Relaxed structures from a DFT study of interstitial H near the interface of Al2O3 on GaN(0001)

They can include metastable forms and reference structures, such as a clean host or a free molecule. Learned potentials proposed many of the starting structures, and made any amorphous part.

A periodic cell (Al104Ga150H9N150O158, net moment 1 μB), relaxed in HSE06:
571
Lattice="11.037 11.47 0 -11.92 11.47 0 -0.3313 -0.3754 23.6772" pbc="T T T"
N -3.618 5.501 0.044
N 0.794 10.088 0.038
N -4.059 16.971 0.034
N 0.352 21.562 0.038
N 2.524 4.007 0.078
N -0.524 4.788 0.126
N -3.179 13.928 0.107
N 8.3 13.93 0.116
N 2.084 15.477 0.079
N -0.964 16.258 0.115
N 0.336 1.691 0.197
N 4.748 6.268 0.171
N -4.517 8.558 0.153
N 6.963 8.557 0.152
N -7.574 9.368 0.188
N 3.905 9.366 0.187
N -5.38 11.646 0.237
N 6.099 11.644 0.237
N -0.099 13.154 0.184
N 4.306 17.739 0.171
N 1.684 7.064 0.257
N -1.434 7.835 0.292
N -2.323 10.892 0.282
N 9.156 10.893 0.281
N 1.242 18.535 0.257
N -1.873 19.31 0.282
Ga -8.934 10.63 0.743
Ga 2.546 10.629 0.742
Ga -6.762 12.957 0.673
Ga 4.719 12.956 0.674
Ga -9.762 13.667 0.703
Ga 1.719 13.665 0.702
Ga -4.569 15.21 0.66
Ga 6.913 15.212 0.675
Ga -7.611 15.942 0.749
Ga -1.003 3.012 0.773
Ga 1.224 5.245 0.803
Ga -1.902 6.006 0.803
Ga -4.924 6.754 0.772
Ga 3.481 7.576 0.82
Ga 0.342 8.359 0.834
Ga -5.811 9.832 0.828
Ga 5.668 9.83 0.828
Ga -0.512 11.338 0.797
Ga -1.439 14.477 0.754
Ga 3.869 15.942 0.752
Ga 0.782 16.715 0.801
Ga -2.342 17.48 0.787
Ga -5.363 18.222 0.771
Ga 3.039 19.047 0.82
Ga -0.099 19.831 0.833
Ga -0.954 22.81 0.799
Ga -2.794 9.087 0.884
Ga 8.686 9.087 0.881
Ga -3.618 12.205 0.852
Ga 7.86 12.203 0.852
N 2.112 2.205 2.674
N -0.977 2.977 2.724
N 4.302 4.495 2.712
N 1.226 5.266 2.744
N -4.949 6.791 2.732
N 6.532 6.789 2.732
N -8.938 10.626 2.708
N 2.542 10.625 2.708
N -0.523 11.373 2.74
N 10.954 11.378 2.741
N -6.738 12.914 2.664
N 4.745 12.916 2.665
N 1.677 13.674 2.673
N -1.399 14.43 2.698
N -4.545 15.197 2.651
N 6.954 15.203 2.676
N 3.865 15.964 2.714
N 0.784 16.736 2.744
N -2.302 17.51 2.731
N -1.867 6.019 2.753
N 3.437 7.566 2.757
N 0.354 8.332 2.769
N -2.756 9.095 2.807
N 8.723 9.098 2.805
N -5.83 9.859 2.764
N 5.649 9.857 2.764
N -3.63 12.169 2.78
N 7.848 12.166 2.779
N 2.995 19.036 2.757
N -0.085 19.807 2.768
Ga -8.489 12.409 3.343
Ga 2.994 12.408 3.342
Ga -6.286 14.688 3.328
Ga 5.198 14.689 3.332
Ga 0.354 1.701 3.36
Ga 2.547 3.98 3.361
Ga -0.537 4.754 3.388
Ga -3.639 5.503 3.36
Ga 4.764 6.276 3.357
Ga 1.673 7.046 3.394
Ga -1.42 7.806 3.39
Ga -4.522 8.572 3.405
Ga 6.958 8.57 3.404
Ga -7.61 9.361 3.372
Ga 3.87 9.36 3.372
Ga 0.797 10.113 3.402
Ga -2.298 10.888 3.398
Ga 9.18 10.889 3.398
Ga -5.411 11.66 3.367
Ga 6.068 11.658 3.367
Ga -0.081 13.165 3.355
Ga -3.189 13.968 3.362
Ga 8.285 13.959 3.37
Ga 2.106 15.449 3.36
Ga -0.986 16.219 3.379
Ga -4.074 16.967 3.351
Ga 4.321 17.747 3.358
Ga 1.23 18.516 3.393
Ga -1.86 19.283 3.386
Ga 0.356 21.587 3.402
H -2.764 15.7 4.276
N 0.349 1.694 5.318
N 2.54 3.984 5.32
N -0.535 4.749 5.341
N -3.629 5.517 5.312
N 4.755 6.292 5.312
N 1.663 7.043 5.342
N -1.415 7.806 5.34
N -4.512 8.588 5.348
N 6.966 8.593 5.347
N -7.613 9.357 5.323
N 3.866 9.358 5.324
N 0.785 10.106 5.346
N -2.292 10.877 5.347
N 9.186 10.883 5.346
N -5.405 11.649 5.317
N 6.077 11.655 5.317
N -8.496 12.407 5.303
N 2.984 12.407 5.303
N -0.092 13.162 5.316
N -3.184 13.92 5.347
N 8.3 13.942 5.327
N -6.278 14.695 5.292
N 5.203 14.695 5.293
N 2.103 15.453 5.32
N -4.085 17 5.328
N 4.318 17.761 5.312
N 1.226 18.515 5.342
N -1.857 19.28 5.338
N 0.344 21.577 5.346
N -0.961 16.224 5.356
Ga 4.314 4.501 5.926
Ga -6.734 12.918 5.948
Ga 4.745 12.92 5.948
Ga 3.877 15.97 5.926
Ga -0.087 -0.083 5.992
Ga 2.104 2.202 5.974
Ga -0.969 2.963 5.978
Ga 1.225 5.261 5.988
Ga -1.867 6.023 5.966
Ga -4.947 6.795 5.95
Ga 6.518 6.808 5.957
Ga -8.044 7.569 5.952
Ga 3.429 7.569 5.952
Ga 0.345 8.321 5.987
Ga -2.732 9.088 5.974
Ga 8.746 9.094 5.973
Ga -5.846 9.868 5.959
Ga 5.633 9.874 5.958
Ga -8.934 10.63 5.975
Ga 2.545 10.631 5.974
Ga -0.528 11.386 5.993
Ga -3.635 12.133 5.97
Ga 7.848 12.153 5.961
Ga 1.664 13.672 5.974
Ga -1.405 14.429 5.987
Ga -4.52 15.207 5.96
Ga 6.966 15.209 5.951
Ga 0.798 16.735 5.994
Ga -2.307 17.501 5.973
Ga -0.095 19.792 5.987
N 2.097 2.201 7.935
N -0.959 2.953 7.939
N -4.065 3.741 7.9
N 4.312 4.513 7.87
N -1.871 6.021 7.916
N -4.937 6.814 7.895
N 6.538 6.818 7.9
N -8.052 7.574 7.902
N 3.425 7.575 7.902
N 0.347 8.313 7.941
N -2.713 9.09 7.924
N -5.847 9.881 7.906
N 5.632 9.884 7.905
N -8.945 10.63 7.923
N 2.533 10.63 7.923
N -11.993 11.376 7.948
N -0.515 11.376 7.949
N -3.628 12.136 7.921
N 7.852 12.141 7.913
N -6.745 12.922 7.895
N 4.733 12.922 7.895
N 1.655 13.671 7.936
N -1.399 14.422 7.945
N -4.508 15.211 7.906
N 3.872 15.982 7.87
N -2.312 17.493 7.92
N -0.094 19.784 7.941
N -3.155 20.562 7.924
N 1.217 5.261 7.96
N 0.779 16.732 7.965
Ga -2.741 2.455 8.537
Ga 2.571 3.979 8.543
Ga -6.709 6.3 8.489
Ga 4.766 6.301 8.491
Ga -4.501 8.617 8.514
Ga 6.978 8.62 8.516
Ga -7.615 9.364 8.539
Ga 3.864 9.366 8.539
Ga -3.183 13.922 8.538
Ga -6.288 14.705 8.505
Ga 5.194 14.706 8.503
Ga 2.132 15.448 8.545
Ga 0.35 1.671 8.628
Ga -0.573 4.749 8.578
Ga -3.635 5.529 8.556
Ga 1.676 7.057 8.575
Ga -1.412 7.788 8.584
Ga -10.687 10.085 8.612
Ga 0.791 10.084 8.613
Ga -2.283 10.878 8.579
Ga 9.195 10.881 8.575
Ga -5.411 11.672 8.556
Ga 6.071 11.675 8.552
Ga -8.498 12.403 8.583
Ga 2.981 12.403 8.583
Ga -0.09 13.139 8.632
Ga -1.013 16.219 8.579
Ga -4.078 17.001 8.557
Ga 1.237 18.528 8.577
Ga -1.853 19.261 8.585
N -6.695 6.32 10.412
N 4.782 6.321 10.414
N -4.488 8.669 10.446
N 6.991 8.671 10.447
N -6.29 14.728 10.43
N 5.191 14.728 10.428
N -2.737 2.46 10.473
N 2.6 3.979 10.504
N -3.664 5.535 10.518
N -1.407 7.754 10.538
N -7.625 9.377 10.479
N 3.854 9.378 10.479
N -2.259 10.887 10.526
N 9.22 10.888 10.523
N -5.433 11.72 10.504
N 6.048 11.721 10.499
N -8.522 12.399 10.538
N 2.957 12.399 10.539
N -3.179 13.929 10.474
N 2.159 15.448 10.506
N -4.106 17.006 10.519
N -1.849 19.226 10.539
N 0.346 1.639 10.626
N -0.602 4.746 10.552
N 1.699 7.031 10.559
N -10.674 10.02 10.577
N 0.805 10.02 10.578
N -0.095 13.108 10.629
N -1.044 16.216 10.554
N 1.258 18.501 10.561
Ga -4.087 3.721 11.049
Ga 1.223 5.218 11.004
Ga -4.529 15.191 11.049
Ga 0.782 16.688 11.005
Ga -1.004 2.932 11.141
Ga 4.376 4.559 11.072
Ga -4.965 6.873 11.067
Ga 6.513 6.874 11.068
Ga -7.986 7.588 11.083
Ga 3.492 7.59 11.083
Ga -2.704 9.11 11.089
Ga 8.775 9.113 11.09
Ga -5.846 9.923 11.06
Ga 5.633 9.926 11.059
Ga -1.446 14.401 11.142
Ga 3.936 16.028 11.072
Ga 2.123 2.217 11.203
Ga -8.938 10.616 11.208
Ga 2.54 10.616 11.208
Ga -3.638 12.145 11.166
Ga 7.841 12.147 11.165
Ga -6.773 12.994 11.166
Ga 4.708 12.994 11.162
Ga 1.683 13.687 11.207
Ga -1.944 6.023 11.27
Ga 0.34 8.238 11.251
Ga -11.986 11.273 11.293
Ga -0.508 11.271 11.296
Ga -2.386 17.494 11.271
Ga -0.101 19.709 11.252
H -3.598 12.111 12.706
H 7.882 12.113 12.704
O 1.092 5.033 12.836
O -4.888 7.392 12.83
O 6.592 7.396 12.831
O 0.652 16.505 12.836
O -7.59 7.508 12.884
O 3.89 7.513 12.883
O -2.398 8.964 12.919
O -6.146 9.994 12.876
O 5.334 10 12.875
O -7.125 13.412 12.937
O 4.364 13.403 12.935
O -4.606 14.844 12.872
O 6.873 14.844 12.872
O -7.159 16.249 12.921
O 4.318 16.244 12.921
O -2.837 20.438 12.92
O 1.838 2.463 13.043
O 1.396 13.936 13.047
O -1.086 3.008 13.079
O -2.443 6.139 13.133
O -0.241 10.709 13.093
O -8.918 10.84 13.095
O 2.559 10.842 13.096
O -1.529 14.479 13.079
O -2.885 17.611 13.133
O -0.682 22.183 13.092
O 0.229 7.855 13.162
O -0.212 19.327 13.164
Al -3.331 7.677 13.661
Al -6.32 14.778 13.744
Al 5.158 14.773 13.743
Al -3.771 19.15 13.661
Al 0.508 3.592 13.787
Al -6.178 8.382 13.803
Al 5.302 8.388 13.803
Al 0.063 15.065 13.788
Al -2.758 2.906 13.884
Al 4.034 6.08 13.913
Al 0.836 6.38 13.94
Al -7.311 10.888 13.939
Al 4.169 10.895 13.937
Al -3.201 14.376 13.884
Al 3.589 17.545 13.915
Al 0.394 17.851 13.94
Al -0.904 9.207 14.066
Al -1.344 20.681 14.066
Al -10.347 11.143 14.308
Al 1.131 11.138 14.31
Al -9.082 13.873 14.528
Al 2.388 13.874 14.538
O -3.267 12.804 14.748
O 8.211 12.805 14.749
O -0.291 5.239 14.828
O 2.432 6.203 14.754
O -4.508 8.623 14.849
O 6.973 8.625 14.849
O -0.734 16.708 14.825
O 1.988 17.672 14.757
Al -2.142 5.742 14.913
Al -2.585 17.213 14.913
O -7.222 9.419 14.974
O 4.259 9.425 14.972
O -6.392 11.941 15.007
O 5.086 11.944 15.011
O -7.799 15.055 15.003
O 3.676 15.052 15.004
O -6.391 6.864 15.055
O 5.088 6.87 15.055
O -1.837 7.627 15.103
O -2.278 19.098 15.104
O 0.417 0.788 15.175
O -2.509 4.025 15.178
O 0.708 9.626 15.236
O -2.033 10.249 15.211
O 9.448 10.253 15.213
O -8.882 12.222 15.223
O 2.595 12.222 15.227
O -0.026 12.255 15.173
O -5.265 14.448 15.222
O 6.211 14.45 15.222
O -2.95 15.495 15.178
O 0.269 21.102 15.235
O 1.352 3.148 15.355
Al -1.777 11.975 15.365
Al 9.703 11.979 15.367
O 0.902 14.618 15.361
Al -4.9 12.643 15.583
Al 6.579 12.645 15.584
O -3.951 5.946 15.664
O -4.394 17.416 15.664
Al -3.512 9.64 15.933
Al 7.97 9.641 15.935
Al -4.976 7.326 16.121
Al 6.505 7.328 16.12
Al -4.017 4.224 16.288
Al -4.458 15.693 16.289
Al 2.425 6.493 16.503
O -4.221 11.093 16.546
O 7.258 11.094 16.546
Al -7.422 12.311 16.497
Al 4.056 12.312 16.499
Al 1.979 17.959 16.508
Al 0.625 1.98 16.635
Al -0.159 5.073 16.631
Al 0.179 13.441 16.636
Al -0.605 16.531 16.627
Al -7.41 9.156 16.662
Al 4.072 9.16 16.66
Al -7.576 15.426 16.73
Al 3.904 15.426 16.731
O -1.15 1.454 16.834
O -8.897 8.216 16.842
O 2.589 8.218 16.84
O -1.594 12.912 16.837
O 0.749 6.507 16.887
Al 0.973 9.088 16.888
O 0.307 17.956 16.898
Al 0.533 20.571 16.889
O -1.748 5.829 16.961
Al -1.864 7.611 17.021
O -2.191 17.295 16.958
Al -2.303 19.078 17.022
O -3.511 8.279 17.079
O 7.971 8.28 17.079
O -5.772 12.902 17.198
O 5.708 12.904 17.2
O -6.154 8.053 17.349
O 5.328 8.057 17.349
O -8.104 13.834 17.291
O 3.375 13.834 17.295
O 3.23 5.215 17.411
O -0.715 8.899 17.438
O -5.999 15.985 17.372
O 5.48 15.986 17.373
O 2.792 16.685 17.413
O -1.152 20.368 17.437
O -0.004 3.564 17.508
O -7.504 10.752 17.458
O 3.976 10.754 17.46
O -0.46 15.023 17.509
O -2.972 3.824 17.771
O -3.413 15.29 17.771
Al -1.92 2.461 18.024
Al -2.357 13.93 18.024
Al -4.772 11.831 18.066
Al 6.707 11.83 18.067
O -10.419 12.871 18.125
O 1.055 12.864 18.122
O -9.93 9.857 18.473
O 1.547 9.851 18.473
Al -2.418 5.36 18.698
O -3.425 12.653 18.748
O 8.054 12.652 18.748
Al -2.858 16.826 18.696
O -1.785 7.22 19.002
Al -8.623 13.795 18.978
Al 2.864 13.796 18.984
O -2.225 18.684 18.997
Al -6.412 7.683 19.066
Al 5.067 7.684 19.064
Al -1.209 9.306 19.119
Al -1.647 20.782 19.116
O -5.574 10.797 19.246
O 5.906 10.797 19.247
Al 1.086 11.448 19.206
Al -10.391 11.452 19.207
Al -6.031 16.112 19.2
Al 5.449 16.112 19.2
O -0.635 11.021 19.317
O -1.076 22.498 19.311
Al 0.307 3.473 19.382
O 2.132 3.682 19.355
O -0.773 4.963 19.449
Al 2.927 5.324 19.375
O -6.832 6.016 19.42
O 4.645 6.017 19.417
O -7.739 8.816 19.422
O 3.74 8.816 19.424
O -2.799 10.121 19.365
O 8.682 10.122 19.365
Al -7.393 10.655 19.355
Al 4.088 10.654 19.357
Al -0.133 14.936 19.383
O 1.692 15.15 19.35
Al 2.486 16.793 19.375
O -0.923 2.204 19.5
O 1.669 6.646 19.459
O -1.363 13.668 19.503
O -1.214 16.428 19.452
O 1.231 18.116 19.461
O -8.531 12.074 19.598
O 2.948 12.074 19.599
O -3.944 5.204 19.708
Al 1.936 8.449 19.652
Al -2.064 11.973 19.679
Al 9.415 11.977 19.681
O 4.366 14.75 19.679
O -7.118 14.751 19.676
O -4.386 16.675 19.704
Al 1.494 19.92 19.651
Al -0.202 6.668 19.817
Al -0.641 18.136 19.811
O -4.991 8.105 19.944
O 6.488 8.105 19.944
Al -4.371 9.693 19.872
Al 7.11 9.693 19.872
O 0.108 8.502 20.084
O -0.333 19.972 20.078
O -10.343 11.191 21.136
O 1.138 11.188 21.137
O 0.533 3.63 21.311
O 3.046 5.138 21.303
O -7.508 10.624 21.322
O 3.973 10.623 21.322
O -5.191 13.575 21.347
O 0.096 15.096 21.308
O 2.606 16.605 21.303
O -2.608 12.101 21.41
O 8.873 12.105 21.412
O 6.29 13.573 21.354
O -9.445 8.655 21.469
O 2.035 8.653 21.47
O -8.523 13.756 21.546
O 2.96 13.756 21.548
O 5.362 16.25 21.538
O -6.117 16.25 21.531
O -2.517 3.861 21.59
O -0.704 6.319 21.558
O -4.24 9.76 21.64
O 7.241 9.76 21.639
Al -6.686 14.42 21.557
Al 4.797 14.42 21.563
O -2.959 15.331 21.583
Al -4.319 16.604 21.649
O -1.142 17.791 21.552
Al -3.878 5.133 21.655
O -3.463 6.923 21.729
O -6.655 7.646 21.747
O 4.826 7.645 21.747
O -1.454 9.264 21.745
Al -8.76 11.928 21.676
Al 2.72 11.926 21.676
O -3.902 18.395 21.724
O -1.891 20.739 21.74
Al 0.474 9.594 21.767
Al 0.032 21.067 21.767
Al 2.233 3.646 21.863
Al -0.873 4.522 21.92
Al -4.852 8.072 21.893
Al 6.628 8.071 21.892
Al -3.578 13.608 21.899
Al 7.902 13.61 21.908
Al 1.793 15.115 21.866
Al -1.313 15.993 21.908
Al 4.476 5.899 21.986
Al -7.821 9.007 22.009
Al 3.66 9.006 22.009
Al 4.034 17.369 21.987
Al -1.854 7.528 22.144
Al -2.716 10.479 22.14
Al 8.764 10.481 22.139
Al -2.293 19.001 22.135
H -0.444 12.751 22.843
H -0.018 1.296 22.855
H 1.349 6.716 22.916
H -5.674 11.239 22.896
H 5.804 11.238 22.895
H 0.907 18.186 22.916
N -6.667 14.338 23.645
N -8.829 11.985 23.652
N 2.653 11.983 23.652
N 4.816 14.339 23.656
